Relaxed structures: amorphous SiO2/HfO2 with an oxide layer of 75% Ge and 25% Sn

Each slab has the added oxide between SiO2 below and HfO2 above. Learned potentials melted, quenched and relaxed it. DFT then relaxed only its middle, for up to 12 steps.

A slab (Ge6Hf24O112Si24Sn2), relaxed in r2SCAN:
168
Lattice="10.5 0 0 0 10.5 0 0 0 29" pbc="T T F"
O 9.89 1.242 5.11
O 2.17 0.05 5.151
O 4.675 0.869 5.176
O 7.197 1.579 5.353
O 4.207 8.718 5.512
O 5.341 3.475 5.631
Si 0.76 0.581 5.803
Si 3.661 10.243 5.78
Si 5.706 1.906 5.896
O 4.379 6.017 5.89
O 2.787 3.875 5.992
Si 8.631 1.666 6.103
Si 4.265 4.461 6.345
Si 4.683 7.5 6.503
O 0.191 9.733 6.51
O 1.183 1.843 6.728
O 8.65 3.185 6.692
O 0.354 4.46 6.661
O 6.298 7.531 6.764
Si 1.56 3.396 6.94
O 8.454 5.859 7.067
O 8.646 0.603 7.346
Si 9.352 4.511 7.296
O 3.704 10.429 7.406
O 5.608 1.663 7.513
O 8.622 8.437 7.648
Si 7.62 7.162 7.651
Si 9.533 9.768 7.652
O 3.813 7.754 7.858
O 4.452 4.374 7.969
Si 4.726 0.668 8.436
O 2.054 3.38 8.485
O 9.582 4.357 8.892
Si 3.255 4.296 9.095
O 10.223 9.938 9.072
O 5.724 10.062 9.093
O 7.328 7.077 9.201
O 2.652 5.804 9.296
Si 3.711 7.04 9.357
O 3.889 1.31 9.654
O 5.058 6.209 9.807
Si 6.576 6.221 10.308
Si 9.142 4.817 10.384
O 3.853 3.712 10.489
O 7.481 4.894 10.507
O 3.384 8.053 10.599
Si 9.615 10.043 10.558
O 8.057 9.701 10.703
O 9.763 6.275 10.763
O 9.865 1.067 10.999
Si 3.991 2.179 11.014
Sn 6.131 9.645 10.994
O 10.473 8.913 11.345
O 9.694 3.703 11.399
O 6.576 7.189 11.62
O 5.48 1.782 11.652
Si 10.171 7.41 11.877
O 2.767 1.848 12.009
Si 9.572 2.237 12.062
Sn 2.861 7.754 12.517
O 8.042 2.08 12.595
O 1.058 7.002 12.585
O 8.89 7.571 12.854
Si 6.495 1.789 12.986
O 0.269 2.03 13.148
Si 7.376 7.065 13.066
Si 1.874 2.341 13.305
O 6.53 0.178 13.405
O 2.015 3.947 13.397
O 3.719 6.212 13.361
O 7.316 5.513 13.463
O 3.291 9.337 13.561
O 6.5 8.055 13.981
O 5.854 2.741 14.064
Ge 2.777 5.149 14.404
O 2.51 1.497 14.55
O 8.851 3.777 14.806
Ge 6.863 9.572 14.787
Si 7.944 5.097 14.93
O 1.6 6.065 15.33
O 8.784 6.386 15.372
Hf 3.501 10.014 15.431
O 3.751 4.254 15.52
O 8.343 9.38 15.608
O 0.732 2.751 15.946
Hf 5.446 3.356 15.932
O 6.723 4.805 15.942
O 5.529 9.837 15.904
Hf 9.264 2.433 16.161
O 4.175 1.416 16.305
O 7.21 1.69 16.285
O 3.207 8.246 16.262
Ge 2.278 2.016 16.389
O 0.476 8.354 16.49
O 1.855 0.207 16.641
Ge 1.865 7.213 16.627
Hf 8.876 7.712 16.814
Hf 5.877 0.891 17.584
O 10.039 0.961 17.584
Ge 0.513 9.857 17.646
O 9.233 3.439 17.84
O 2.644 2.914 17.857
O 7.252 7.343 17.891
O 5.529 2.913 17.981
O 1.823 6.281 18.12
O 9.545 6.274 18.152
O 9.438 9.204 18.233
O 4.274 9.919 18.35
O 4.603 6.5 18.451
O 6.832 9.933 18.493
Hf 5.572 8.203 18.699
Hf 0.241 4.74 18.769
O 1.645 9.104 18.803
Ge 9.458 1.944 19.059
O 7.607 1.865 19.25
Si 3.027 9.725 19.432
O 0.496 2.738 19.46
Hf 3.218 6.15 19.747
O 2.468 0.701 19.835
Hf 2.696 2.743 19.847
Hf 8.16 6.412 19.773
Hf 6.136 3.164 19.895
O 6.895 4.914 19.889
Hf 8.276 9.628 19.897
O 1.841 4.681 19.998
O 3.738 8.327 20.162
O 9.569 0.701 20.324
O 4.617 1.681 20.26
O 4.276 4.397 20.307
O 9.588 4.946 20.333
O 6.741 8.051 20.282
O 9.36 8.041 20.427
O 2.994 2.883 21.992
O 8.245 2.876 21.988
O 2.987 6.392 21.996
O 8.239 6.386 21.989
O 2.985 9.89 21.993
O 8.236 9.887 21.987
O 0.273 2.884 22.18
O 5.522 2.885 22.18
O 0.265 6.386 22.187
O 5.514 6.387 22.19
O 0.263 9.887 22.187
O 5.513 9.886 22.189
Hf 4.401 1.137 22.476
Hf 9.651 1.136 22.473
Hf 4.405 4.634 22.477
Hf 9.656 4.632 22.471
Hf 4.399 8.138 22.481
Hf 9.65 8.137 22.473
Hf 1.738 2.884 23.575
Hf 6.99 2.881 23.571
Hf 1.736 6.386 23.578
Hf 6.989 6.384 23.574
Hf 1.734 9.887 23.577
Hf 6.986 9.885 23.573
O 3.029 1.137 23.95
O 8.279 1.131 23.946
O 3.033 4.635 23.946
O 8.284 4.631 23.939
O 8.28 8.136 23.944
O 0.587 1.14 24.002
O 5.839 1.138 24.001
O 0.592 4.634 24.001
O 5.845 4.633 24.001
O 0.587 8.137 24
O 3.028 8.142 23.953
O 5.84 8.136 24.004

A slab (Ge6Hf24O112Si24Sn2), relaxed in r2SCAN:
168
Lattice="10.5 0 0 0 10.5 0 0 0 29" pbc="T T F"
O 2.688 8.373 5.182
O 5.634 8.903 5.221
O 8.114 7.74 5.279
O 8.917 5.226 5.514
O 0.233 7.231 5.503
O 9.83 2.774 5.726
O 7.098 3.295 5.93
O 2.514 5.866 5.851
Si 9.237 6.753 5.941
Si 4.132 8.754 5.883
O 1.936 1.716 6.002
Si 1.753 7.309 6.029
Si 7.04 8.724 6.025
O 4.581 2.198 6.191
Si 8.638 3.799 6.227
O 4.945 4.82 6.172
O 7.721 10.191 6.245
O 3.812 10.216 6.491
O 10.269 0.332 6.598
Si 0.407 1.832 6.553
Si 5.612 3.394 6.595
Si 3.354 1.25 6.703
Si 3.883 5.871 6.747
O 4.424 7.41 6.771
Si 8.854 0.055 7.357
O 6.888 8.104 7.547
O 9.16 6.843 7.564
O 1.863 7.658 7.648
O 8.757 3.938 7.854
O 0.353 2.418 8.092
O 8.46 1.379 8.207
O 5.71 3.415 8.2
O 3.043 1.366 8.271
O 3.432 5.638 8.302
Si 8.254 7.881 8.419
O 9.001 9.326 8.402
Si 9.342 2.672 8.685
Si 2.546 6.866 8.927
Si 2.825 1.468 9.845
Si 6.064 3.582 9.768
O 7.154 4.765 9.822
O 3.504 7.888 9.786
O 1.367 6.333 9.868
O 8.037 7.313 9.888
O 6.673 2.173 10.318
O 9.441 2.845 10.268
O 1.872 0.298 10.351
O 2.25 2.913 10.364
O 6.363 10 10.387
O 4.254 1.248 10.567
Si 7.13 6.184 10.575
O 5.597 6.65 10.64
Si 5.786 0.97 10.901
O 4.936 3.896 10.918
Si 4.276 7.444 11.161
O 9.969 0.396 11.349
O 0.75 8.663 11.45
Si 9.704 1.954 11.595
Si 0.95 10.232 11.553
Si 1.756 3.424 11.822
Sn 1.232 6.823 11.756
Si 6.265 9.46 11.945
O 7.824 5.95 12.024
O 3.198 6.668 12.066
O 4.915 8.598 12.119
O 1.002 4.833 12.211
O 0.593 2.436 12.275
O 5.952 0.483 12.513
Si 4.621 3.925 12.524
O 8.487 2.215 12.598
O 7.596 8.801 12.635
O 3.061 3.607 12.746
O 1.67 0.132 12.955
O 5.227 5.324 13.127
Ge 6.933 5.554 13.441
O 0.118 6.708 13.417
O 5.296 2.803 13.484
O 7.489 4.074 14.136
Ge 0.492 5.135 14.067
Ge 8.837 2.512 14.29
Ge 7.688 8.395 14.333
O 3.645 9.96 14.445
Si 2.136 0.071 14.49
O 10.027 3.768 14.539
O 9.753 0.977 14.569
O 7.264 6.738 14.642
Ge 6.08 3.212 15.017
O 9.141 8.697 15.187
O 1.231 9.366 15.191
Sn 5.211 0.17 15.286
O 1.578 5.235 15.347
O 6.489 9.189 15.32
O 1.94 1.381 15.406
O 7.491 2.022 15.388
Ge 10.117 10.091 15.486
O 5.138 2.007 16.015
O 5.817 4.516 16.132
O 0.108 10.441 17.142
O 0.308 3.485 17.253
O 2.848 3.51 17.347
O 0.33 7.054 17.279
O 5.46 10.352 17.268
O 8.011 -0.001 17.421
Hf 1.605 1.87 17.413
Hf 1.501 5.287 17.409
O 2.829 7.07 17.372
O 5.585 7.091 17.38
O 8.079 7.073 17.398
O 7.889 3.522 17.522
O 2.733 10.454 17.461
Hf 6.926 1.7 17.582
Hf 6.829 5.428 17.603
Hf 1.558 8.693 17.648
Hf 6.757 8.721 17.763
O 5.329 1.919 18.801
Hf 9.479 3.513 18.841
Hf 4.116 0.022 18.898
Hf 9.429 0.016 18.922
Hf 4.038 3.531 18.937
O 5.333 5.111 18.92
Hf 4.17 7 18.856
Hf 9.49 7.007 18.86
O 0.107 1.702 18.968
O 0.088 5.246 18.999
O 0.122 8.813 19.096
O 5.326 8.8 19.199
O 8.057 1.714 19.333
O 2.808 1.768 19.309
O 2.789 5.286 19.292
O 8.074 5.321 19.328
O 2.809 8.741 19.333
O 8.064 8.77 19.356
O 3.955 0.011 21.006
O 9.204 0.012 21.005
O 3.95 3.521 21.003
O 9.201 3.513 21.005
O 3.956 7.013 21.003
O 9.205 7.015 21.002
O 1.428 0.014 21.2
O 6.678 0.013 21.197
O 1.425 3.514 21.2
O 6.675 3.514 21.199
O 1.431 7.016 21.195
O 6.68 7.015 21.202
Hf 2.541 1.764 21.489
Hf 7.792 1.764 21.489
Hf 2.544 5.265 21.487
Hf 7.792 5.264 21.488
Hf 2.547 8.765 21.489
Hf 7.797 8.764 21.49
Hf 5.212 0.012 22.587
Hf 10.459 0.012 22.588
Hf 5.205 3.514 22.587
Hf 10.455 3.513 22.589
Hf 5.209 7.014 22.589
Hf 10.462 7.014 22.584
O 1.105 1.763 23.016
O 3.915 1.77 22.958
O 6.355 1.762 23.012
O 9.164 1.765 22.962
O 1.106 5.264 23.01
O 3.912 5.267 22.963
O 6.354 5.263 23.013
O 9.165 5.267 22.959
O 1.112 8.762 23.012
O 3.92 8.763 22.963
O 6.361 8.765 23.014
O 9.171 8.765 22.962

A slab (Ge6Hf24O112Si24Sn2), relaxed in r2SCAN:
168
Lattice="10.5 0 0 0 10.5 0 0 0 29" pbc="T T F"
O 8.064 9.692 5.101
O 6.904 7.275 5.342
O 8.141 2.042 5.542
O 1.685 6.778 5.612
O 9.667 7.594 5.617
O 1.143 9.414 5.606
O 4.306 6.373 5.738
Si 8.178 8.204 5.806
O 1.596 1.596 5.92
O 2.412 4.269 5.98
Si 8.206 0.493 6.096
Si 0.683 7.931 6.14
O 10.346 3.455 6.295
Si 2.838 5.842 6.266
Si 5.647 7.048 6.394
Si 0.858 0.258 6.488
O 9.749 0.4 6.61
Si 1.409 3.101 6.553
Si 8.802 3.103 6.619
O 8.108 4.556 6.794
O 5.395 8.51 7.124
O 6.993 0.261 7.191
O 7.948 8.412 7.427
O 6.148 6.028 7.543
O 0.767 7.976 7.77
O 2.857 6.079 7.86
Si 6.639 9.309 7.859
O 8.52 2.298 8.015
O 1.36 10.481 8.011
O 1.627 2.932 8.14
Si 7.375 5.182 8.111
O 4.101 1.462 8.637
Si 0.899 9.18 8.861
O 6.852 3.969 9.045
Si 2.922 2.532 9.09
O 8.204 6.143 9.098
O 3.685 3.95 9.243
O 5.891 9.824 9.21
Si 3.324 5.513 9.356
Si 7.939 2.637 9.49
Si 5.29 0.801 9.589
O 6.507 1.817 9.806
O 2.174 8.807 9.818
O 10.153 9.588 9.778
O 9.006 3.802 10.128
O 4.603 6.237 10.064
O 10.393 6.192 10.23
O 8.776 1.372 10.291
Si 8.981 5.411 10.3
O 2.38 1.972 10.532
O 2.274 5.652 10.613
Si 9.191 10.423 10.79
O 4.57 0.581 11.025
O 7.931 9.414 10.95
Si 1.004 6.263 11.381
Si 2.42 8.755 11.414
O 6.358 7.359 11.515
Si 3.171 1.084 11.643
Si 4.846 6.832 11.554
O 8.467 5.669 11.824
O 3.83 8.071 11.811
O 1.278 7.747 11.987
Si 7.227 8.562 12.114
O 2.356 10.236 12.076
O 9.927 0.107 12.224
O 0.423 5.491 12.706
O 3.481 2.006 12.938
O 4.649 5.873 12.91
O 6.156 9.523 12.889
O 7.454 1.507 13.022
Si 9.382 5.084 13.019
O 9.191 3.495 13.09
O 6.577 3.912 13.068
O 8.376 8.037 13.106
Si 7.772 2.953 13.648
Ge 9.761 0.064 13.94
Ge 6.703 0.244 13.974
Ge 5.494 4.833 14.045
O 8.903 5.705 14.489
O 0.181 9.197 14.492
Ge 4.009 1.958 14.589
O 10.326 1.498 14.673
Sn 9.406 7.733 14.717
O 1.663 4.042 14.761
O 8.179 10.219 14.789
O 5.357 0.857 14.902
O 4.519 3.626 15.016
O 7.813 3.038 15.256
O 5.906 8.362 15.284
O 6.194 5.455 15.527
O 2.753 1.465 15.643
Sn 3.942 8.11 15.576
Hf 1.03 2.503 15.764
O 3.426 6.228 15.989
O 0.254 6.966 15.986
Hf 1.475 5.375 16.179
Hf 8.272 4.625 16.376
O 10.231 4.125 16.478
O 8.503 8.01 16.513
Ge 6.779 8.227 16.779
Hf 4.703 4.665 17.174
O 3.961 9.205 17.169
O 2.646 3.9 17.261
O 6.654 3.912 17.543
O 6.201 6.867 17.722
O 0.85 2.076 17.836
O 0.727 9.22 17.824
O 6.566 9.617 17.866
Hf 10.197 7.542 18.024
O 8.678 5.783 18.128
O 1.232 6.237 18.097
O 9.092 0.184 18.699
O 4.581 3.005 18.66
O 4.107 5.719 18.719
Ge 9.971 1.661 18.861
Hf 4.665 9.659 18.935
Hf 2.575 2.787 19.009
O 8.667 2.782 18.988
O 3.236 0.583 19.171
Hf 6.618 2.86 19.275
Hf 7.237 6.408 19.391
O 8.634 7.979 19.391
Hf 1.672 9.702 19.447
Hf 2.492 6.337 19.604
O 3.291 8.373 19.578
Hf 7.686 9.723 19.618
O 6.206 0.821 19.89
O 1.769 4.392 19.912
O 0.712 1.063 20.045
O 0.81 7.893 20.036
O 6.11 8.234 20.037
O 6.402 4.642 20.083
O 2.164 2.775 21.668
O 7.419 2.772 21.676
O 2.168 6.271 21.668
O 7.419 6.265 21.673
O 2.164 9.768 21.667
O 7.413 9.774 21.675
O 4.889 2.771 21.861
O 10.14 2.775 21.872
O 4.892 6.271 21.869
O 10.14 6.275 21.865
O 4.888 9.774 21.87
O 10.133 9.771 21.86
Hf 0.749 1.021 22.148
Hf 0.753 8.025 22.15
Hf 6.004 1.023 22.159
Hf 0.755 4.525 22.153
Hf 6.006 4.52 22.156
Hf 6.002 8.023 22.156
Hf 3.416 2.771 23.252
Hf 8.667 2.772 23.263
Hf 3.416 6.27 23.256
Hf 8.669 6.271 23.258
Hf 3.413 9.771 23.255
Hf 8.667 9.771 23.256
O 2.117 1.021 23.62
O 7.37 1.026 23.635
O 2.118 4.526 23.631
O 7.37 4.521 23.634
O 2.12 8.023 23.625
O 7.373 8.021 23.626
O 4.558 1.026 23.68
O 9.812 1.017 23.676
O 4.56 4.517 23.675
O 9.814 4.526 23.681
O 4.562 8.021 23.68
O 9.815 8.024 23.678

A slab (Ge6Hf24O112Si24Sn2), relaxed in r2SCAN:
168
Lattice="10.5 0 0 0 10.5 0 0 0 29" pbc="T T F"
O 3.106 8.949 5.042
O 0.48 10.253 5.071
O 5.95 8.423 5.193
O 4.925 0.256 5.522
O 8.492 9.428 5.63
Si 4.584 9.181 5.72
O 8.967 1.576 5.771
Si 1.683 9.349 5.765
Si 9.61 0.079 5.949
O 7.892 6.78 5.868
Si 7.364 8.308 6.037
O 0.907 7.991 6.158
O 6.48 2.259 6.285
O 8.209 4.13 6.461
O 10.202 5.732 6.581
Si 5.309 1.259 6.726
Si 8.014 2.541 6.693
Si 8.597 5.654 6.812
O 3.987 2.076 7.095
O 2.145 10.183 7.077
Si 0.682 6.831 7.237
O 4.511 8.769 7.314
O 10.131 0.107 7.507
O 2.105 6.207 7.608
O 7.072 8.589 7.62
O 5.833 0.377 7.989
Si 1.116 0.447 8.07
O 1.533 2.036 8.055
O 8.243 2.182 8.265
Si 3.064 2.583 8.293
Si 5.747 9.278 8.259
O 3.358 4.165 8.361
O 8.265 6.064 8.362
O 0.012 7.313 8.641
Si 2.675 5.5 8.928
Si 9.048 7.054 9.352
O 8.539 8.543 9.617
O 1.185 10.354 9.563
O 3.747 1.945 9.674
O 5.631 8.719 9.717
Si 7.935 1.983 9.844
O 3.601 6.579 9.767
O 1.451 5.191 9.956
O 8.19 0.46 10.271
O 6.378 2.302 10.264
O 9.106 2.809 10.623
Si 4.923 1.716 10.793
O 8.738 6.319 10.753
Si 8.522 9.526 10.872
O 2.083 8.427 11.104
Si 1.119 9.747 11.056
Si 3.281 7.31 11.211
O 5.071 0.155 11.255
Si 5.643 9.151 11.26
O 10.044 9.468 11.501
Si 1.343 5.297 11.577
O 7.197 9.126 11.805
O 0.904 3.758 11.93
O 4.591 8.047 11.885
O 1.698 0.422 12.043
Si 9.855 3.18 12.014
O 2.727 6.022 12.109
O 4.425 2.414 12.165
O 0.245 6.301 12.206
Si 9.145 6.009 12.272
O 8.965 4.424 12.548
O 9.976 1.848 12.956
O 8.356 6.861 13.385
Ge 0.894 0.959 13.501
Ge 4.787 2.603 13.862
O 6.517 2.626 13.981
O 4.105 4.212 14.031
O 0.805 9.89 14.276
O 0.717 4.87 14.572
O 1.595 1.974 14.769
O 8.758 3.608 14.913
O 4.213 1.418 15.068
Sn 2.562 4.664 15.081
Si 7.494 2.67 15.284
Hf 8.058 7.269 15.281
O 8.063 1.141 15.456
Si 9.923 4.521 15.539
O 9.344 8.88 15.501
O 6.33 6.343 15.779
O 9.305 5.964 15.959
O 3.309 6.285 15.959
Ge 0.714 9.46 15.961
Ge 2.737 1.512 16.105
O 7.035 8.984 16.345
O 2.473 10.173 16.417
Ge 8.388 10.223 16.365
O 6.715 3.287 16.547
O 3.024 3.377 16.504
Ge 4.886 6.307 16.671
O 0.001 3.676 16.765
O 1.034 8.127 17.099
O 10.153 10.462 17.107
O 4.875 7.717 17.789
O 2.265 1.689 17.957
O 7.881 0.027 18.119
O 4.88 5.127 18.082
Hf 3.18 9.116 18.275
O 4.878 10.223 18.284
O 4.96 2.523 18.448
O 8.437 2.51 18.414
O 8.366 5.036 18.441
O 8.441 7.938 18.412
Hf 6.559 8.969 18.429
Hf 6.729 3.565 18.524
Hf 3.224 3.508 18.575
Hf 10.013 3.749 18.645
O 1.473 4.66 18.584
Sn 10.203 8.892 18.602
O 1.446 9.748 18.981
O 3.024 7.378 19.488
Hf 8.386 1.061 19.834
O 10.399 2.128 19.845
Hf 8.393 6.394 19.844
O 10.391 7.303 19.809
Hf 1.562 1.016 19.873
Hf 4.958 1.061 19.886
Hf 1.491 6.098 19.926
Hf 4.889 6.283 19.86
O 6.52 7.454 19.875
O 3.139 2.245 20.218
O 6.701 2.19 20.158
O 3.312 4.917 20.323
O 6.517 4.942 20.254
O 3.36 10.139 20.278
O 6.652 10.132 20.268
O 9.846 10.081 20.261
O 10.107 4.933 20.376
O 1.405 0.794 21.965
O 4.906 0.793 21.969
O 8.406 0.795 21.968
O 1.407 6.046 21.974
O 4.906 6.041 21.971
O 8.409 6.046 21.971
O 1.409 3.518 22.164
O 4.908 3.515 22.165
O 8.409 3.518 22.169
O 1.409 8.767 22.167
O 4.909 8.765 22.163
O 8.408 8.767 22.165
Hf 3.16 9.879 22.449
Hf 10.157 9.881 22.45
Hf 3.159 4.632 22.454
Hf 6.659 4.63 22.453
Hf 10.159 4.633 22.456
Hf 6.66 9.881 22.452
Hf 1.409 2.043 23.551
Hf 4.908 2.043 23.555
Hf 8.408 2.043 23.554
Hf 1.407 7.295 23.559
Hf 4.908 7.294 23.555
Hf 8.408 7.295 23.556
O 3.158 0.748 23.919
O 6.659 0.747 23.926
O 10.158 0.748 23.922
O 3.16 5.998 23.927
O 6.659 5.998 23.925
O 10.157 6 23.93
O 3.158 3.189 23.979
O 6.657 3.189 23.98
O 10.161 3.188 23.978
O 3.159 8.44 23.979
O 6.656 8.44 23.98
O 10.158 8.442 23.978

A slab (Ge6Hf24O112Si24Sn2), relaxed in r2SCAN:
168
Lattice="10.5 0 0 0 10.5 0 0 0 29" pbc="T T F"
O 5.563 3.87 5.18
O 8.309 4.967 5.194
O 2.836 3.386 5.415
O 0.028 6.51 5.454
O 0.514 9.245 5.57
O 0.252 3.848 5.678
O 1.137 1.319 5.872
Si 7.028 4.199 5.882
Si 9.777 5.136 5.916
O 6.629 0.207 6.075
O 9.182 0.542 6.093
O 7.637 2.713 6.09
Si 4.324 3.213 6.056
O 4.456 1.588 6.185
Si 1.472 2.885 6.151
O 4.326 9.26 6.234
Si 0.607 7.782 6.284
Si 0.201 0.11 6.405
Si 5.103 0.162 6.627
Si 7.81 1.194 6.59
O 2.194 7.564 6.602
O 6.644 5.121 7.177
Si 3.623 8.075 7.173
O 4.559 6.758 7.386
O 4.365 4.037 7.479
O 9.522 5.233 7.503
O 10.154 7.907 7.607
O 1.792 2.909 7.742
Si 5.218 5.362 7.945
O 0.399 10.289 8.026
O 5.194 0.178 8.234
O 7.838 1.337 8.192
O 3.38 8.829 8.598
Si 10.381 8.952 8.839
Si 9.134 5.71 8.967
O 7.954 6.881 9.095
Si 2.05 3.205 9.312
Si 4.598 9.62 9.407
O 5.561 5.429 9.492
Si 7.126 1.641 9.575
O 5.681 2.333 9.581
O 9.037 9.373 9.637
O 0.038 5.956 9.71
O 3.111 2.121 9.788
O 8.182 4.687 9.846
O 2.689 4.612 9.912
Si 7.039 5.835 10.02
O 0.8 8.376 10.04
O 5.457 8.416 10.137
O 0.69 2.916 10.166
O 6.938 0.216 10.32
Si 4.468 1.754 10.522
O 8.148 2.398 10.542
O 4.282 0.134 10.623
Si 0.531 6.988 10.864
Si 8.198 9.895 10.897
Si 2.641 5.093 11.49
O 6.702 6.424 11.466
O 1.948 6.552 11.488
Si 6.146 7.952 11.557
Si 0.772 2.787 11.793
O 7.486 8.807 11.817
O 9.047 0.412 11.875
Si 8.52 1.99 12.04
O 4.759 2.442 11.952
O 9.873 6.866 11.984
O 1.352 1.346 12.252
O 1.737 3.998 12.293
O 4.046 5.318 12.292
O 9.785 2.91 12.457
O 5.104 7.927 12.804
O 7.247 2.182 13.017
Si 5.616 2.259 13.321
O 0.357 8.822 13.331
Ge 4.494 6.462 13.541
Sn 0.529 0.205 13.602
Ge 9.789 7.483 13.631
O 5.036 0.998 14.074
O 8.127 7.583 14.061
O 5.434 3.58 14.265
O 9.447 0.899 14.455
O 5.934 6.049 14.684
O 3.329 6.745 14.754
O 10.491 6.503 14.933
O 1.9 0.233 14.997
O 8.934 4.242 15.032
O 6.293 9.503 15.263
Hf 8.898 2.339 15.609
Sn 6.863 7.731 15.603
Ge 5.804 4.503 15.677
Hf 5.482 0.617 15.973
O 7.033 1.765 15.973
Ge 9.304 5.683 15.95
O 0.491 2.355 16.324
Ge 1.945 1.269 16.379
O 3.634 1.765 16.563
O 4.364 4.73 16.637
O 8.286 6.93 16.728
Hf 3.339 6.686 16.769
O 7.058 4.417 16.877
O 5.298 7.515 17.002
O 1.787 7.85 16.988
O 9.774 5.181 17.589
O 1.726 0.074 17.748
O 8.839 2.585 17.691
O 2.188 5.135 17.741
O 9.32 9.878 17.77
O 5.545 10.143 17.864
Hf 0.489 8.878 18.071
O 5.601 2.658 18.207
Hf 3.719 3.484 18.231
O 1.944 2.607 18.29
Hf 0.163 3.442 18.273
Ge 7.271 3.265 18.352
O 3.659 7.159 18.922
Hf 5.464 8.282 18.942
O 0.189 7.214 19.243
Hf 8.824 6.187 19.347
O 7.208 7.234 19.31
Hf 8.899 0.461 19.409
Hf 5.515 0.836 19.505
O 7.393 1.814 19.542
Hf 2.053 6.045 19.52
Hf 1.867 0.994 19.568
O 10.489 1.853 19.584
O 7.746 4.453 19.586
O 3.746 1.786 19.654
O 0.4 4.625 19.897
O 3.568 4.553 19.886
O 4.17 9.635 19.931
O 0.443 9.839 19.893
O 7.193 9.813 19.915
O 2.074 0.467 21.538
O 5.579 0.464 21.537
O 9.078 0.468 21.538
O 2.083 5.717 21.551
O 5.582 5.716 21.551
O 9.085 5.721 21.558
O 2.078 3.19 21.743
O 5.581 3.189 21.74
O 9.081 3.193 21.746
O 2.083 8.437 21.735
O 5.581 8.435 21.736
O 9.082 8.44 21.744
Hf 0.331 4.308 22.039
Hf 3.831 4.305 22.032
Hf 7.331 4.308 22.037
Hf 0.333 9.555 22.02
Hf 3.832 9.553 22.018
Hf 7.33 9.553 22.022
Hf 2.078 1.715 23.126
Hf 5.579 1.715 23.125
Hf 9.078 1.715 23.127
Hf 2.084 6.971 23.133
Hf 5.582 6.969 23.134
Hf 9.084 6.972 23.14
O 0.326 0.42 23.495
O 3.829 0.422 23.489
O 7.328 0.421 23.494
O 0.339 5.674 23.515
O 3.834 5.674 23.506
O 7.332 5.674 23.512
O 0.329 2.862 23.561
O 3.829 2.863 23.555
O 7.328 2.862 23.559
O 0.336 8.118 23.553
O 3.833 8.119 23.554
O 7.33 8.117 23.555
